Relaxed structures: Al0.625Ga0.375As0.8125P0.1875/Al0.25Ga0.75As0.375P0.625 on GaAs(001)

Each layer is strained to the substrate's lattice, and an alloy is one quasirandom cell.

A superlattice of the two layers (Al20As30Ga28P18), relaxed in r2SCAN:
96
Lattice="7.9917 0 0 0 7.9917 0 0 0 32.98" pbc="T T T"
Al 4.043 0.032 0.734
Al 7.945 0.002 0.747
Ga 4 3.978 0.73
Al 7.986 3.995 0.739
As 1.998 0.001 2.104
As 1.996 3.994 2.134
As 5.995 3.995 2.141
P 5.994 7.99 2.115
Al 5.992 1.949 3.488
Al 2 1.989 3.523
Ga 1.962 6 3.535
Ga 6.026 6.038 3.505
As 4.004 1.988 4.916
As 7.984 1.989 4.898
As 4.001 6.005 4.898
P 7.984 6.006 4.88
Ga 7.986 4.047 6.248
Ga 4.002 4.008 6.308
Al 0 7.947 6.262
Ga 3.996 7.98 6.325
As 1.98 4.013 7.701
As 6.012 4.013 7.7
As 1.977 7.974 7.702
As 6.014 7.974 7.702
Al 1.989 1.991 9.092
Al 6.003 1.997 9.083
Al 1.955 6.001 9.138
Al 6.036 5.994 9.129
As 4.002 1.983 10.502
As 7.986 1.986 10.503
As 4.002 6.005 10.493
P 7.985 6.007 10.496
Al 7.989 4.043 11.834
Ga 3.998 4.008 11.893
Al 7.951 7.945 11.891
Al 4.041 7.975 11.942
As 1.975 4.009 13.268
As 6.016 4.005 13.268
As 1.981 7.974 13.284
P 6.014 7.969 13.286
Al 6.006 1.958 14.619
Al 1.987 2.003 14.658
Ga 1.946 5.983 14.714
Ga 6.044 6.018 14.676
As 4.006 2.009 16.027
As 7.982 2.008 16.05
As 4.005 5.983 16.046
P 7.981 5.984 16.071
Ga 0 7.957 17.402
Ga 3.995 7.991 17.414
Ga 4.005 3.997 17.472
Ga 7.979 4.027 17.46
As 1.998 0 18.807
P 1.998 3.996 18.785
P 5.991 3.995 18.802
As 5.992 7.99 18.806
Ga 1.999 5.942 20.147
Al 2.028 2.05 20.165
Ga 5.961 2.045 20.172
Ga 5.991 5.945 20.154
P 3.993 2.015 21.517
As 0.003 2.013 21.552
As 0 5.979 21.559
As 3.995 5.979 21.552
Al 0 0.003 22.944
Ga 3.997 0.057 22.892
Ga 3.997 3.941 22.912
Al 0 3.992 22.967
P 2.014 0.016 24.24
P 5.977 0.016 24.238
P 2.015 3.981 24.243
P 5.976 3.981 24.241
Ga 2.052 5.989 25.532
Ga 5.938 5.988 25.532
Al 2.006 2.004 25.574
Ga 5.988 2.005 25.579
P 0.003 2.014 26.884
P 3.996 2.011 26.888
P 3.995 5.981 26.891
As 7.991 5.982 26.891
Ga 3.997 0.002 28.167
Ga 0.001 0.056 28.216
Ga 3.995 3.993 28.233
Ga 0.002 3.943 28.281
As 2.018 0.019 29.592
As 5.976 0.015 29.586
P 2.016 3.976 29.593
P 5.978 3.977 29.575
Ga 5.991 5.939 30.906
Ga 2.001 5.95 30.919
Al 2.058 2.04 30.984
Ga 5.934 2.049 30.968
As 7.985 2.004 32.321
As 4.005 5.991 32.324
As 7.983 5.987 32.321
P 4.005 2.011 32.363
